Relaxed structures from a DFT study of the reaction H2O(g) → OH* + H* (dissociative adsorption) at the two atoms of one dimer (bare Ge and bare Ge) on clean Si(001)-2×1

They can include metastable forms and reference structures, such as a clean host or a free molecule. Learned potentials proposed many of the starting structures, and made any amorphous part.

A slab (Ge2H34OSi110), relaxed in r2SCAN+rVV10 with the first 64 atoms held:
147
Lattice="15.3748 0 0 0 15.3748 0 0 0 25" pbc="T T F"
H 1.922 0.789 6
H 5.766 0.789 6
H 9.609 0.789 6
H 13.453 0.789 6
H 1.922 3.055 6
H 5.766 3.055 6
H 9.609 3.055 6
H 13.453 3.055 6
H 1.922 4.633 6
H 5.766 4.633 6
H 9.609 4.633 6
H 13.453 4.633 6
H 1.922 6.899 6
H 5.766 6.899 6
H 9.609 6.899 6
H 13.453 6.899 6
H 1.922 8.476 6
H 5.766 8.476 6
H 9.609 8.476 6
H 13.453 8.476 6
H 1.922 10.742 6
H 5.766 10.742 6
H 9.609 10.742 6
H 13.453 10.742 6
H 1.922 12.32 6
H 5.766 12.32 6
H 9.609 12.32 6
H 13.453 12.32 6
H 1.922 14.586 6
H 5.766 14.586 6
H 9.609 14.586 6
H 13.453 14.586 6
Si 1.922 1.922 6.968
Si 5.766 1.922 6.968
Si 9.609 1.922 6.968
Si 13.453 1.922 6.968
Si 1.922 5.766 6.968
Si 5.766 5.766 6.968
Si 9.609 5.766 6.968
Si 13.453 5.766 6.968
Si 1.922 9.609 6.968
Si 5.766 9.609 6.968
Si 9.609 9.609 6.968
Si 13.453 9.609 6.968
Si 1.922 13.453 6.968
Si 5.766 13.453 6.968
Si 9.609 13.453 6.968
Si 13.453 13.453 6.968
Si 0 1.922 8.327
Si 3.844 1.922 8.327
Si 7.687 1.922 8.327
Si 11.531 1.922 8.327
Si 0 5.766 8.327
Si 3.844 5.766 8.327
Si 7.687 5.766 8.327
Si 11.531 5.766 8.327
Si 0 9.609 8.327
Si 3.844 9.609 8.327
Si 7.687 9.609 8.327
Si 11.531 9.609 8.327
Si 0 13.453 8.327
Si 3.844 13.453 8.327
Si 7.687 13.453 8.327
Si 11.531 13.453 8.327
Si 3.908 0 9.683
Si 7.662 0.004 9.679
Si 11.591 0.001 9.678
Si 15.359 0.001 9.682
Si 3.862 3.842 9.684
Si 7.635 3.844 9.69
Si 11.546 3.844 9.689
Si 15.31 3.842 9.68
Si 3.912 7.688 9.684
Si 7.674 7.689 9.69
Si 11.589 7.688 9.686
Si 15.356 7.688 9.687
Si 3.861 11.532 9.681
Si 7.625 11.527 9.683
Si 11.543 11.528 9.686
Si 15.311 11.53 9.676
Si 1.953 0 10.94
Si 9.629 0.007 10.925
Si 1.891 3.843 10.937
Si 1.955 7.687 10.938
Si 1.89 11.532 10.931
Si 9.587 3.849 10.967
Si 9.637 7.696 10.956
Si 9.576 11.513 10.95
Si 13.482 0.004 11.13
Si 5.739 3.84 11.139
Si 13.426 3.84 11.139
Si 5.797 7.694 11.149
Si 13.477 7.686 11.142
Si 5.735 11.534 11.137
Si 13.428 11.527 11.129
Si 5.791 15.372 11.145
Si 9.589 13.46 12.227
Si 1.923 1.923 12.266
Si 9.621 1.912 12.281
Si 1.924 5.765 12.264
Si 9.622 5.78 12.289
Si 1.925 9.613 12.26
Si 9.625 9.601 12.304
Si 1.919 13.45 12.262
Si 13.452 1.917 12.548
Si 5.766 5.761 12.545
Si 13.452 5.759 12.546
Si 13.444 9.612 12.544
Si 13.447 13.454 12.524
Si 5.769 1.92 12.552
Si 5.773 9.624 12.555
Si 5.768 13.449 12.553
Si 11.389 13.535 13.709
Si 3.738 1.817 13.803
Si 11.438 1.79 13.824
Si 0.104 2.029 13.798
Si 7.799 2.015 13.81
Si 7.79 5.647 13.793
Si 0.106 5.656 13.796
Si 3.74 5.869 13.798
Si 11.444 5.87 13.822
Si 3.736 9.515 13.802
Si 11.433 9.519 13.822
Si 0.103 9.712 13.782
Si 7.794 9.77 13.817
Si 0.094 13.348 13.786
Si 7.803 13.336 13.796
Si 3.731 13.553 13.804
Si 2.848 3.844 14.536
Si 10.56 3.834 14.527
Si 0.994 7.686 14.524
Si 0.985 15.373 14.527
Si 8.681 15.357 14.527
Ge 8.63 7.707 14.648
Si 2.837 11.533 14.559
Si 10.672 11.545 14.73
Si 8.338 3.838 15.237
Si 3.217 7.69 15.249
Si 10.913 15.314 15.237
Si 3.206 -0.002 15.254
Si 0.623 3.844 15.26
Si 0.589 11.529 15.253
Si 8.34 11.56 15.297
Ge 11.014 7.689 15.434
H 12.521 11.548 16.417
O 11.569 11.74 16.474
H 11.488 12.671 16.759

A slab (Ge2H34OSi110), relaxed in r2SCAN+rVV10 with the first 64 atoms held:
147
Lattice="15.3748 0 0 0 15.3748 0 0 0 25" pbc="T T F"
H 1.922 0.789 6
H 5.766 0.789 6
H 9.609 0.789 6
H 13.453 0.789 6
H 1.922 3.055 6
H 5.766 3.055 6
H 9.609 3.055 6
H 13.453 3.055 6
H 1.922 4.633 6
H 5.766 4.633 6
H 9.609 4.633 6
H 13.453 4.633 6
H 1.922 6.899 6
H 5.766 6.899 6
H 9.609 6.899 6
H 13.453 6.899 6
H 1.922 8.476 6
H 5.766 8.476 6
H 9.609 8.476 6
H 13.453 8.476 6
H 1.922 10.742 6
H 5.766 10.742 6
H 9.609 10.742 6
H 13.453 10.742 6
H 1.922 12.32 6
H 5.766 12.32 6
H 9.609 12.32 6
H 13.453 12.32 6
H 1.922 14.586 6
H 5.766 14.586 6
H 9.609 14.586 6
H 13.453 14.586 6
Si 1.922 1.922 6.968
Si 5.766 1.922 6.968
Si 9.609 1.922 6.968
Si 13.453 1.922 6.968
Si 1.922 5.766 6.968
Si 5.766 5.766 6.968
Si 9.609 5.766 6.968
Si 13.453 5.766 6.968
Si 1.922 9.609 6.968
Si 5.766 9.609 6.968
Si 9.609 9.609 6.968
Si 13.453 9.609 6.968
Si 1.922 13.453 6.968
Si 5.766 13.453 6.968
Si 9.609 13.453 6.968
Si 13.453 13.453 6.968
Si 0 1.922 8.327
Si 3.844 1.922 8.327
Si 7.687 1.922 8.327
Si 11.531 1.922 8.327
Si 0 5.766 8.327
Si 3.844 5.766 8.327
Si 7.687 5.766 8.327
Si 11.531 5.766 8.327
Si 0 9.609 8.327
Si 3.844 9.609 8.327
Si 7.687 9.609 8.327
Si 11.531 9.609 8.327
Si 0 13.453 8.327
Si 3.844 13.453 8.327
Si 7.687 13.453 8.327
Si 11.531 13.453 8.327
Si 3.906 0 9.68
Si 7.661 0.005 9.676
Si 11.593 0 9.679
Si 15.359 0.002 9.681
Si 3.862 3.843 9.684
Si 7.635 3.844 9.691
Si 11.547 3.843 9.69
Si 15.312 3.842 9.681
Si 3.909 7.687 9.683
Si 7.677 7.688 9.69
Si 11.592 7.688 9.687
Si 15.355 7.688 9.688
Si 3.858 11.531 9.683
Si 7.625 11.526 9.684
Si 11.544 11.529 9.687
Si 15.312 11.53 9.677
Si 1.952 0 10.939
Si 9.628 0.009 10.921
Si 1.892 3.844 10.94
Si 1.953 7.688 10.94
Si 1.888 11.53 10.937
Si 9.587 3.85 10.969
Si 9.641 7.699 10.956
Si 9.576 11.513 10.951
Si 5.79 0 11.137
Si 13.484 0.003 11.133
Si 5.739 3.841 11.14
Si 13.428 3.839 11.14
Si 5.796 7.688 11.141
Si 13.478 7.69 11.148
Si 5.734 11.531 11.136
Si 13.429 11.527 11.131
Si 9.587 13.464 12.223
Si 1.927 1.922 12.266
Si 9.624 1.909 12.281
Si 1.923 5.766 12.267
Si 9.624 5.782 12.29
Si 1.921 9.61 12.268
Si 9.635 9.603 12.309
Si 1.918 13.452 12.264
Si 5.768 1.918 12.548
Si 5.763 5.762 12.546
Si 13.455 5.758 12.546
Si 5.765 9.612 12.546
Si 5.762 13.454 12.542
Si 13.456 13.454 12.526
Si 13.457 1.917 12.552
Si 13.446 9.618 12.555
Si 11.392 13.543 13.699
Si 3.741 1.813 13.803
Si 11.441 1.795 13.827
Si 0.111 2.027 13.8
Si 7.797 2.011 13.805
Si 7.789 5.645 13.794
Si 0.106 5.656 13.801
Si 3.738 5.873 13.802
Si 11.447 5.868 13.822
Si 3.737 9.504 13.801
Si 11.438 9.535 13.841
Si 0.102 9.718 13.799
Si 7.786 9.742 13.799
Si 0.1 13.345 13.798
Si 7.791 13.34 13.786
Si 3.735 13.558 13.797
Si 2.86 3.843 14.538
Si 10.551 3.837 14.528
Si 0.983 7.688 14.534
Si 2.851 11.531 14.536
Si 0.993 15.371 14.531
Si 8.677 15.355 14.528
Ge 8.647 7.696 14.653
Si 10.656 11.567 14.726
Si 8.327 3.833 15.237
Si 10.913 15.314 15.234
Si 0.635 3.842 15.257
Si 3.208 7.689 15.256
Si 0.624 11.531 15.259
Si 8.323 11.543 15.251
Si 3.216 15.371 15.258
Ge 11.037 7.69 15.436
O 11.343 11.927 16.525
H 11.486 12.898 16.58
H 10.635 11.718 17.159

A slab (Ge2H34OSi110), relaxed in r2SCAN+rVV10 with the first 64 atoms held:
147
Lattice="15.3748 0 0 0 15.3748 0 0 0 25" pbc="T T F"
H 1.922 0.789 6
H 5.766 0.789 6
H 9.609 0.789 6
H 13.453 0.789 6
H 1.922 3.055 6
H 5.766 3.055 6
H 9.609 3.055 6
H 13.453 3.055 6
H 1.922 4.633 6
H 5.766 4.633 6
H 9.609 4.633 6
H 13.453 4.633 6
H 1.922 6.899 6
H 5.766 6.899 6
H 9.609 6.899 6
H 13.453 6.899 6
H 1.922 8.476 6
H 5.766 8.476 6
H 9.609 8.476 6
H 13.453 8.476 6
H 1.922 10.742 6
H 5.766 10.742 6
H 9.609 10.742 6
H 13.453 10.742 6
H 1.922 12.32 6
H 5.766 12.32 6
H 9.609 12.32 6
H 13.453 12.32 6
H 1.922 14.586 6
H 5.766 14.586 6
H 9.609 14.586 6
H 13.453 14.586 6
Si 1.922 1.922 6.968
Si 5.766 1.922 6.968
Si 9.609 1.922 6.968
Si 13.453 1.922 6.968
Si 1.922 5.766 6.968
Si 5.766 5.766 6.968
Si 9.609 5.766 6.968
Si 13.453 5.766 6.968
Si 1.922 9.609 6.968
Si 5.766 9.609 6.968
Si 9.609 9.609 6.968
Si 13.453 9.609 6.968
Si 1.922 13.453 6.968
Si 5.766 13.453 6.968
Si 9.609 13.453 6.968
Si 13.453 13.453 6.968
Si 0 1.922 8.327
Si 3.844 1.922 8.327
Si 7.687 1.922 8.327
Si 11.531 1.922 8.327
Si 0 5.766 8.327
Si 3.844 5.766 8.327
Si 7.687 5.766 8.327
Si 11.531 5.766 8.327
Si 0 9.609 8.327
Si 3.844 9.609 8.327
Si 7.687 9.609 8.327
Si 11.531 9.609 8.327
Si 0 13.453 8.327
Si 3.844 13.453 8.327
Si 7.687 13.453 8.327
Si 11.531 13.453 8.327
Si 3.909 -0.001 9.681
Si 7.674 -0.001 9.685
Si 15.356 0 9.686
Si 3.857 3.843 9.684
Si 7.632 3.845 9.687
Si 11.544 3.845 9.691
Si 15.307 3.843 9.683
Si 3.908 7.686 9.678
Si 7.673 7.687 9.682
Si 11.595 7.685 9.682
Si 15.352 7.687 9.685
Si 3.858 11.533 9.68
Si 7.633 11.531 9.683
Si 11.554 11.534 9.683
Si 15.311 11.533 9.681
Si 11.593 15.373 9.684
Si 1.953 0.001 10.938
Si 1.887 3.843 10.941
Si 1.951 7.687 10.931
Si 9.64 7.68 10.939
Si 1.89 11.532 10.94
Si 9.592 11.53 10.944
Si 9.64 15.372 10.948
Si 9.582 3.856 10.963
Si 13.479 0.001 11.145
Si 5.736 3.837 11.133
Si 13.424 3.846 11.147
Si 5.794 7.683 11.133
Si 13.478 7.687 11.146
Si 5.736 11.538 11.127
Si 13.429 11.533 11.143
Si 5.796 15.373 11.139
Si 1.921 1.92 12.268
Si 9.608 1.92 12.273
Si 1.917 5.77 12.261
Si 9.601 5.779 12.297
Si 1.923 9.606 12.261
Si 9.628 9.604 12.251
Si 9.606 13.448 12.28
Si 1.921 13.454 12.266
Si 5.766 1.919 12.545
Si 5.764 5.756 12.537
Si 5.764 9.616 12.52
Si 5.766 13.451 12.547
Si 13.446 1.922 12.555
Si 13.438 5.767 12.56
Si 13.447 9.612 12.55
Si 13.447 13.455 12.556
Si 7.809 9.728 13.716
Si 3.741 1.813 13.8
Si 11.418 1.818 13.812
Si 0.104 2.024 13.804
Si 7.789 2.017 13.803
Si 7.781 5.635 13.791
Si 0.105 5.666 13.805
Si 3.739 5.868 13.784
Si 11.419 5.887 13.834
Si 3.746 9.507 13.783
Si 11.425 9.5 13.811
Si 0.11 9.709 13.801
Si 0.106 13.35 13.802
Si 7.784 13.336 13.815
Si 3.74 13.562 13.799
Si 11.422 13.566 13.821
Si 1.001 0 14.538
Si 2.858 3.842 14.532
Si 10.526 3.852 14.518
Si 2.859 11.532 14.528
Si 10.537 11.528 14.515
Si 8.666 15.365 14.545
Si 1.004 7.687 14.556
Ge 8.517 7.696 14.767
Si 0.638 11.529 15.249
Si 8.306 11.497 15.235
Si 3.226 0 15.263
Si 10.889 0.006 15.269
Si 0.637 3.844 15.25
Si 8.308 3.832 15.252
Si 3.254 7.688 15.252
Ge 10.973 7.705 15.458
H 6.459 7.732 16.483
O 7.398 7.93 16.626
H 7.438 8.876 16.841
